Relaxed structures: P21/c Mg3P2O8(011) on I-42d SiO2(100)

2 cells of Mg3P2O8(011) on 3 of SiO2(100), with [100] along [010]; the film is strained by +0.2% and −5.0% in the plane and +2.2% along its normal. The learned potential PET-MAD placed the film on the substrate, for up to three pairs of terminations. DFT then relaxed up to 6 Å on each side of the interface, with the rest of the substrate held and the rest of the film rigid, and the same atoms of each slab alone.

The interface (48 Mg, 224 O, 32 P and 48 Si atoms), relaxed in r2SCAN+rVV10:
352
Lattice="4.8856 0 0 0 21.8942 0 0 0 57.6" pbc="T T F"
O 4.088 0.757 6.921
O 4.088 8.055 6.921
O 4.088 15.353 6.921
O 1.067 2.741 7.596
O 1.067 10.04 7.596
O 1.067 17.338 7.596
Si 4.718 1.635 7.98
Si 4.718 8.933 7.98
Si 4.718 16.231 7.98
Si 2.17 3.279 8.559
Si 2.17 10.577 8.559
Si 2.17 17.875 8.559
O 3.626 2.753 8.709
O 3.626 10.051 8.709
O 3.626 17.349 8.709
O 0.542 1.015 9.357
O 1.863 4.591 9.379
O 0.542 8.313 9.357
O 1.863 11.889 9.379
O 0.542 15.612 9.357
O 1.863 19.187 9.379
O 3.744 6.358 10.036
O 3.744 13.656 10.036
O 3.744 20.954 10.036
Si 0.041 0.047 10.543
Si 0.041 7.345 10.543
Si 0.041 14.643 10.543
Si 2.49 5.525 10.588
Si 2.49 12.823 10.588
Si 2.49 20.121 10.588
O 1.292 6.47 11.079
O 1.292 13.769 11.079
O 1.292 21.067 11.079
O 4.358 0.913 11.784
O 2.968 4.554 11.777
O 4.358 8.211 11.784
O 2.968 11.852 11.777
O 4.358 15.509 11.784
O 2.968 19.15 11.777
O 1.221 2.737 12.483
O 1.221 10.035 12.483
O 1.221 17.333 12.483
Si 0 1.825 13.01
Si 2.443 3.649 13.01
Si 0 9.123 13.01
Si 2.443 10.947 13.01
Si 0 16.421 13.01
Si 2.443 18.245 13.01
O 3.664 2.737 13.537
O 3.664 10.035 13.537
O 3.664 17.333 13.537
O 0.527 0.912 14.231
O 1.916 4.561 14.231
O 0.527 8.21 14.231
O 1.916 11.859 14.231
O 0.527 15.508 14.231
O 1.916 19.157 14.231
O 3.664 6.386 14.925
O 3.664 13.684 14.925
O 3.664 20.982 14.925
Si 0 0 15.453
Si 2.443 5.474 15.453
Si 0 7.298 15.453
Si 2.443 12.772 15.453
Si 0 14.596 15.453
Si 2.443 20.07 15.453
O 1.221 6.386 15.98
O 1.221 13.684 15.98
O 1.221 20.982 15.98
O 4.359 0.912 16.674
O 2.97 4.561 16.674
O 4.359 8.21 16.674
O 2.97 11.859 16.674
O 4.359 15.508 16.674
O 2.97 19.157 16.674
O 1.221 2.737 17.368
O 1.221 10.035 17.368
O 1.221 17.333 17.368
Si 0 1.825 17.895
Si 2.443 3.649 17.895
Si 0 9.123 17.895
Si 2.443 10.947 17.895
Si 0 16.421 17.895
Si 2.443 18.245 17.895
O 3.664 2.737 18.422
O 3.664 10.035 18.422
O 3.664 17.333 18.422
O 0.527 0.912 19.117
O 1.916 4.561 19.117
O 0.527 8.21 19.117
O 1.916 11.859 19.117
O 0.527 15.508 19.117
O 1.916 19.157 19.117
O 3.664 6.386 19.811
O 3.664 13.684 19.811
O 3.664 20.982 19.811
Si 0 0 20.338
Si 2.443 5.474 20.338
Si 0 7.298 20.338
Si 2.443 12.772 20.338
Si 0 14.596 20.338
Si 2.443 20.07 20.338
O 1.237 6.44 20.859
O 1.211 13.658 20.875
O 1.214 20.96 20.855
O 4.499 0.989 21.527
O 4.296 8.326 21.457
O 2.951 19.082 21.54
O 2.775 4.571 21.616
O 2.895 11.824 21.555
O 4.489 15.517 21.581
O 0.686 10.479 22.397
O 1.79 16.953 22.403
O 0.587 3.28 22.564
Si 2.133 11.055 22.737
Si 4.506 1.991 22.791
Si 4.545 9.238 22.756
Si 0.4 16.263 22.783
Si 2.85 18.127 22.85
Si 2.116 3.755 22.872
O 2.975 2.409 22.985
O 3.159 9.949 23.257
O 4.238 17.363 23.28
O 4.016 20.553 23.651
O 0.821 15.034 23.819
O 0.288 8.364 23.903
O 1.91 12.308 23.901
O 0.036 1.197 24.127
O 2.241 4.606 24.207
O 2.364 18.792 24.239
Si 0.093 21.535 24.524
Si 0.913 13.639 24.559
O 1.653 21.263 24.664
O 4.335 13.062 24.775
O 4.345 6.029 24.927
Si 2.861 20.224 24.925
Si 0.419 7.296 25.117
O 1.967 6.938 25.242
Si 2.837 5.544 25.404
Si 2.972 12.419 25.362
O 1.937 13.626 25.828
O 4.084 21.126 25.862
O 3.1 11.062 26.041
O 4.873 8.189 26.415
O 2.325 19.721 26.616
O 2.767 4.919 26.833
Mg 3.264 10.033 27.646
O 1.806 17.482 27.67
Mg 3.894 20.717 27.74
P 0.584 8.242 27.894
P 1.781 18.983 27.888
O 1.488 9.445 27.963
O 1.187 6.95 28.326
O 0.374 19.43 28.276
Mg 2.129 5.271 28.595
O 4.163 8.555 28.649
O 4.091 0.454 28.705
O 3.989 11.444 28.783
Mg 2.103 16.215 29.005
O 2.738 19.486 28.992
O 3.174 3.623 29.795
O 0.7 4.314 29.762
O 3.669 6.017 29.837
O 3.125 14.62 29.832
O 0.682 15.138 29.787
O 3.817 16.951 29.794
P 3.979 0.455 30.209
P 4.186 4.644 30.297
P 3.902 11.386 30.282
P 4.211 15.572 30.346
Mg 4.231 18.981 30.261
Mg 1.625 2.646 30.509
Mg 4.161 7.907 30.475
O 2.539 0.765 30.65
Mg 1.601 13.492 30.573
O 2.454 11.695 30.718
O 4.443 20.966 30.804
O 0.047 1.453 30.903
O 4.332 10.025 30.92
O 4.846 12.409 30.973
O 0.914 7.335 31.478
O 0.882 18.245 31.458
Mg 1.161 21.793 31.726
Mg 1.073 10.811 31.779
O 4.27 4.648 31.859
O 4.282 15.605 31.88
O 3.263 18.422 32.18
O 3.29 7.487 32.268
O 1.844 2.991 32.502
O 1.841 13.953 32.504
P 1.84 7.8 32.606
P 1.829 18.74 32.573
O 1.744 9.314 32.809
O 1.728 20.252 32.787
Mg 4.647 6.269 32.931
Mg 4.606 17.286 32.948
Mg 3.486 3.685 33.378
Mg 3.486 14.632 33.378
O 1.41 0.731 33.538
O 1.41 11.678 33.538
P 1.374 2.244 33.769
P 1.374 13.191 33.769
O 1.337 7.077 33.869
O 1.337 18.024 33.869
O 4.842 2.588 34.173
O 4.842 13.535 34.173
O 3.789 5.333 34.422
O 3.789 16.28 34.422
Mg 1.987 10.171 34.579
Mg 1.987 21.118 34.579
O 2.346 2.693 34.862
O 2.346 13.64 34.862
O 3.6 0.067 35.443
O 3.6 11.014 35.443
O 3.082 8.634 35.498
O 3.082 19.582 35.498
O 0.59 9.326 35.614
O 0.59 20.273 35.614
Mg 3.904 2.06 35.999
P 3.749 5.394 35.952
Mg 1.464 7.536 35.999
P 4.063 9.675 36.047
Mg 3.904 13.007 35.999
P 3.749 16.341 35.952
Mg 1.464 18.483 35.999
P 4.063 20.622 36.047
O 2.337 5.743 36.387
O 2.337 16.69 36.387
O 4.734 6.433 36.498
O 4.734 17.38 36.498
O 4.215 4.054 36.554
O 4.215 15.001 36.554
O 0.575 1.432 37.14
O 0.575 12.379 37.14
Mg 0.939 4.899 37.421
Mg 0.939 15.846 37.421
O 4.027 9.737 37.577
O 4.027 20.684 37.577
O 2.969 1.527 37.822
O 2.969 12.474 37.822
O 1.588 8.002 38.131
O 1.588 18.949 38.131
P 1.553 1.879 38.228
P 1.553 12.826 38.228
O 1.523 3.393 38.459
O 1.523 14.34 38.459
Mg 4.327 0.439 38.621
Mg 4.327 11.386 38.621
Mg 3.216 8.725 39.024
Mg 3.216 19.672 39.024
O 1.139 5.771 39.183
O 1.139 16.718 39.183
P 1.103 7.284 39.414
P 1.103 18.231 39.414
O 1.066 1.17 39.515
O 1.066 12.117 39.515
O 4.571 7.628 39.819
O 4.571 18.575 39.819
O 3.518 10.373 40.068
O 3.518 21.32 40.068
Mg 1.717 4.264 40.224
Mg 1.717 15.211 40.224
O 2.075 7.733 40.507
O 2.075 18.68 40.507
O 2.811 2.728 41.144
O 3.33 5.107 41.088
O 2.811 13.675 41.144
O 3.33 16.055 41.088
O 0.319 3.419 41.259
O 0.319 14.367 41.259
Mg 1.193 1.629 41.645
Mg 3.633 7.1 41.645
P 3.479 10.434 41.597
Mg 1.193 12.576 41.645
Mg 3.633 18.047 41.645
P 3.479 21.381 41.597
P 3.792 3.768 41.693
P 3.792 14.715 41.693
O 2.067 10.783 42.033
O 2.067 21.73 42.033
O 4.463 0.526 42.143
O 4.463 11.473 42.143
O 3.944 9.094 42.2
O 3.944 20.041 42.2
O 0.305 6.472 42.785
O 0.305 17.419 42.785
Mg 0.669 9.939 43.066
Mg 0.669 20.886 43.066
O 3.756 3.83 43.222
O 3.756 14.777 43.222
O 2.699 6.567 43.468
O 2.699 17.515 43.468
O 1.318 2.095 43.777
O 1.318 13.042 43.777
P 1.282 6.919 43.874
P 1.282 17.866 43.874
O 1.252 8.433 44.105
O 1.252 19.38 44.105
Mg 4.057 5.479 44.266
Mg 4.057 16.426 44.266
Mg 2.931 2.834 44.698
Mg 2.931 13.781 44.698
O 0.918 10.805 44.84
O 0.918 21.752 44.84
P 0.83 1.372 45.062
O 0.809 6.164 45.138
P 0.83 12.319 45.062
O 0.809 17.111 45.138
O 4.278 1.685 45.436
O 4.278 12.632 45.436
O 3.254 4.514 45.755
O 3.254 15.461 45.755
Mg 1.47 9.292 45.923
Mg 1.47 20.239 45.923
O 1.787 1.857 46.162
O 1.787 12.804 46.162
O 2.599 7.673 46.773
O 3.098 10.049 46.786
O 2.599 18.62 46.773
O 3.098 20.996 46.786
O 0.102 8.372 46.975
O 0.102 19.319 46.975
Mg 0.984 6.571 47.094
Mg 0.984 17.518 47.094
Mg 3.37 1.119 47.312
P 3.305 4.514 47.293
Mg 3.37 12.066 47.312
P 3.305 15.461 47.293
P 3.55 8.701 47.427
P 3.55 19.648 47.427
O 3.718 3.131 47.806
O 1.931 4.918 47.827
O 4.377 5.462 47.841
O 3.718 14.079 47.806
O 1.931 15.865 47.827
O 4.377 16.409 47.841
O 0.119 0.55 48.335
O 0.119 11.497 48.335
Mg 0.542 3.795 48.606
Mg 0.542 14.742 48.606
O 3.478 8.719 48.939
O 3.478 19.666 48.939
O 2.489 0.659 49.14
O 2.489 11.606 49.14
P 1.03 0.969 49.534
P 1.03 11.916 49.534
O 0.935 2.463 49.83
Mg 3.854 10.406 49.762
O 0.935 13.41 49.83
Mg 3.854 21.353 49.762
O 0.554 0.086 50.692
O 0.554 11.033 50.692

The strained slab of P21/c Mg3P2O8(011) alone (48 Mg, 128 O and 32 P atoms), relaxed in r2SCAN+rVV10:
208
Lattice="4.8856 0 0 0 21.8942 0 0 0 38.4" pbc="T T F"
O 2.069 9.07 7.33
O 2.069 20.018 7.329
O 1.695 6.699 8.19
Mg 3.662 9.698 8.248
O 1.695 17.646 8.19
Mg 3.662 20.646 8.248
P 1.596 8.19 8.49
P 1.596 19.138 8.49
O 0.137 8.495 8.883
O 0.137 19.442 8.883
O 4.05 0.434 9.084
O 4.05 11.382 9.084
Mg 2.096 5.361 9.407
Mg 2.096 16.308 9.407
O 2.505 8.611 9.689
O 2.505 19.559 9.689
O 3.149 3.691 10.175
O 0.706 4.239 10.193
O 3.807 6.025 10.209
O 3.149 14.639 10.175
O 0.706 15.186 10.193
O 3.807 16.972 10.209
P 3.973 0.453 10.595
P 3.973 11.4 10.595
P 4.216 4.641 10.726
Mg 4.145 8.035 10.71
P 4.216 15.589 10.726
Mg 4.145 18.983 10.71
Mg 1.651 2.588 10.925
Mg 1.651 13.535 10.925
O 2.537 0.787 11.044
O 2.537 11.735 11.044
O 0.041 1.48 11.246
O 4.42 10.052 11.239
O 0.041 12.427 11.246
O 4.42 20.999 11.239
O 0.85 7.288 11.857
O 0.85 18.235 11.857
Mg 1.169 10.812 12.096
Mg 1.169 21.759 12.096
O 4.262 4.641 12.264
O 4.262 15.589 12.264
O 3.243 7.468 12.586
O 3.243 18.415 12.586
O 1.827 2.991 12.882
O 1.827 13.938 12.882
P 1.804 7.782 12.958
P 1.804 18.729 12.958
O 1.713 9.296 13.176
O 1.713 20.244 13.176
Mg 4.591 6.321 13.327
Mg 4.591 17.268 13.326
Mg 3.465 3.675 13.756
Mg 3.465 14.622 13.756
O 1.389 0.72 13.916
O 1.389 11.667 13.916
P 1.353 2.234 14.147
P 1.353 13.181 14.147
O 1.316 7.067 14.248
O 1.316 18.014 14.248
O 4.821 2.578 14.551
O 4.821 13.525 14.551
O 3.768 5.323 14.801
O 3.768 16.27 14.801
Mg 1.967 10.161 14.957
Mg 1.967 21.108 14.957
O 2.325 2.683 15.24
O 2.325 13.63 15.24
O 3.58 0.057 15.821
O 3.58 11.004 15.821
O 3.061 8.624 15.876
O 3.061 19.571 15.876
O 0.569 9.316 15.992
O 0.569 20.263 15.992
P 3.729 5.383 16.33
P 3.729 16.331 16.33
Mg 3.883 2.05 16.378
Mg 1.443 7.526 16.378
P 4.042 9.665 16.426
Mg 3.883 12.997 16.378
Mg 1.443 18.473 16.378
P 4.042 20.612 16.426
O 2.317 5.732 16.766
O 2.317 16.68 16.766
O 4.194 4.044 16.933
O 4.713 6.422 16.876
O 4.194 14.991 16.933
O 4.713 17.369 16.876
O 0.554 1.422 17.518
O 0.554 12.369 17.518
Mg 0.918 4.889 17.799
Mg 0.918 15.836 17.799
O 4.006 9.727 17.955
O 4.006 20.674 17.955
O 2.948 1.517 18.2
O 2.948 12.464 18.2
O 1.568 7.992 18.51
O 1.568 18.939 18.51
P 1.532 1.869 18.607
P 1.532 12.816 18.607
O 1.502 3.383 18.838
O 1.502 14.33 18.838
Mg 4.307 0.428 18.999
Mg 4.307 11.376 18.999
Mg 3.195 8.715 19.402
Mg 3.195 19.662 19.402
O 1.119 5.76 19.561
O 1.119 16.707 19.561
P 1.083 7.274 19.792
P 1.083 18.221 19.792
O 1.045 1.16 19.893
O 1.045 12.107 19.893
O 4.55 7.618 20.197
O 4.55 18.565 20.197
O 3.498 10.363 20.446
O 3.498 21.31 20.446
Mg 1.696 4.254 20.602
Mg 1.696 15.201 20.602
O 2.055 7.723 20.886
O 2.055 18.67 20.886
O 2.79 2.717 21.522
O 3.309 5.097 21.466
O 2.79 13.664 21.522
O 3.309 16.044 21.466
O 0.299 3.409 21.637
O 0.299 14.356 21.637
Mg 1.172 1.619 22.023
Mg 3.613 7.09 22.023
P 3.458 10.424 21.975
Mg 1.172 12.566 22.023
Mg 3.613 18.037 22.023
P 3.458 21.371 21.975
P 3.772 3.758 22.071
P 3.772 14.705 22.071
O 2.046 10.773 22.411
O 2.046 21.72 22.411
O 4.442 0.515 22.521
O 4.442 11.463 22.521
O 3.923 9.084 22.578
O 3.923 20.031 22.578
O 0.284 6.462 23.164
O 0.284 17.409 23.164
Mg 0.648 9.929 23.445
Mg 0.648 20.876 23.445
O 3.735 3.82 23.601
O 3.735 14.767 23.601
O 2.678 6.557 23.846
O 2.678 17.504 23.846
O 1.297 2.085 24.155
O 1.297 13.032 24.155
P 1.262 6.909 24.252
P 1.262 17.856 24.252
O 1.232 8.423 24.483
O 1.232 19.37 24.483
Mg 4.036 5.468 24.645
Mg 4.036 16.416 24.645
Mg 2.91 2.824 25.076
Mg 2.91 13.771 25.076
O 0.897 10.795 25.218
O 0.897 21.742 25.218
P 0.809 1.362 25.44
P 0.809 12.309 25.44
O 0.788 6.154 25.516
O 0.788 17.101 25.516
O 4.257 1.675 25.814
O 4.257 12.622 25.814
O 3.233 4.504 26.133
O 3.233 15.451 26.133
Mg 1.449 9.282 26.302
Mg 1.449 20.229 26.302
O 1.766 1.847 26.54
O 1.766 12.794 26.54
O 2.578 7.663 27.151
O 3.077 10.038 27.164
O 2.578 18.61 27.151
O 3.077 20.985 27.164
O 0.081 8.362 27.354
O 0.081 19.309 27.354
Mg 0.963 6.56 27.472
Mg 0.963 17.508 27.472
Mg 3.349 1.109 27.691
P 3.284 4.504 27.671
Mg 3.349 12.056 27.691
P 3.284 15.451 27.671
P 3.53 8.691 27.805
P 3.53 19.638 27.805
O 3.697 3.121 28.184
O 1.91 4.908 28.205
O 4.356 5.451 28.22
O 3.697 14.068 28.184
O 1.91 15.855 28.205
O 4.356 16.398 28.22
O 0.098 0.54 28.713
O 0.098 11.487 28.713
Mg 0.521 3.784 28.984
Mg 0.521 14.732 28.984
O 3.457 8.709 29.317
O 3.457 19.656 29.317
O 2.469 0.648 29.518
O 2.469 11.595 29.518
P 1.01 0.959 29.913
P 1.01 11.906 29.913
Mg 3.834 10.395 30.141
Mg 3.834 21.343 30.141
O 0.914 2.452 30.209
O 0.914 13.399 30.209
O 0.533 0.076 31.07
O 0.533 11.023 31.07
